Crystal record: LaLuK2F8 (P4/mmm)

LaLuK2F8 was built from LaAgF4 (P4/mmm; itself a constructed crystal) by replacing Ag by K, then making a 1 + 1 superlattice of La and Lu (001) planes.

Method
VASP relaxed the cell in PBEsol, with PBE PAW potentials (F, K_sv, La, Lu), a 520 eV cutoff, Gaussian smearing of 0.02 eV, at least 30 steps in each loop of a response to a field. That geometry also served for the hybrid HSE06 (VASP). A copy was also relaxed with the machine-learned potential SevenNet-l3i5.

Computing times, on virtual CPUs of a shared Intel Xeon server
Method | k-points | One run
PBEsol (VASP) | 6×6×2 | 2.6 min on 2 CPUs
r2SCAN (VASP) | 6×6×2 | 2.3 min on 6 CPUs
MS1 (VASP) | 6×6×2 | 6.3 min on 2 CPUs
HSE03 (VASP) | 4×4×1 | 2 min on 16 CPUs
HSE06 (VASP) | 4×4×1 | 1.8 min on 16 CPUs
SevenNet-l3i5 | n/a | under 1 s on 1 CPU
One run is the wall time to compute the 12-atom cell from scratch, at fixed geometry with those k-points, plus any analysis of its bands, orbitals and charges, which differs between methods.

A machine-learned potential finds that this structure, once disturbed, distorts and gains at least 13 meV per atom. Optical values are for the mean permittivity over polarisations, from direct transitions, broadened by 0.1 eV or more, and lack excitons, local fields and phonons. They have a k-mesh of their own (12×12×4), which can leave them a few per cent off. For HSE06 they come from the transitions of PBEsol, all moved by the difference between the direct gaps, which can jump by a few tenths of an eV where that gap changes its k-point or its bands. The onset of absorption is not the band gap. In tests on known crystals, it was typically 23% too low in PBEsol and 8% too low in r2SCAN, but 9% too high with the hybrid HSE06. In tests on transparent crystals, the index at 589 nm was typically 11% too high in PBEsol and 6% too high in r2SCAN, and 3 or 4% off with the hybrid HSE06.

Properties
Property | PBEsol | HSE06 | SevenNet-l3i5
Band gap (eV) | 6.33 | 8.58 | n/a
Formation energy (eV/atom) | −3.677 | n/a | −3.752
Volume per atom (Å³) | 15.70 | n/a | 16.27
Onset of strong absorption (10 per μm), in eV | 7.37 | 9.68 | n/a
Reflectance at 589 nm (%) | 5.0 | 4.0 | n/a
Refractive index at 589 nm | 1.58 | 1.50 | n/a

In PBEsol the gap is indirect; the valence edge is mainly F p and Lu f; the conduction edge is mainly Lu s, Lu d and F s.

Stability
At 0 K, SevenNet-l3i5 finds it unstable, with imaginary vibration in a supercell of 48 atoms (down to 146i cm⁻¹).

Structure
The crystal is tetragonal, P4/mmm (No. 123), with a = 3.904 Å, c = 12.360 Å. Its sites are F 4i (0, 1/2, 0.0987), 4i (0, 1/2, 0.3892); K 2g (0, 0, 0.2439); Lu 1c (1/2, 1/2, 0); La 1d (1/2, 1/2, 1/2). K has 8 F at 2.65 Å; La has 8 F at 2.38 Å; Lu has 8 F at 2.30 Å.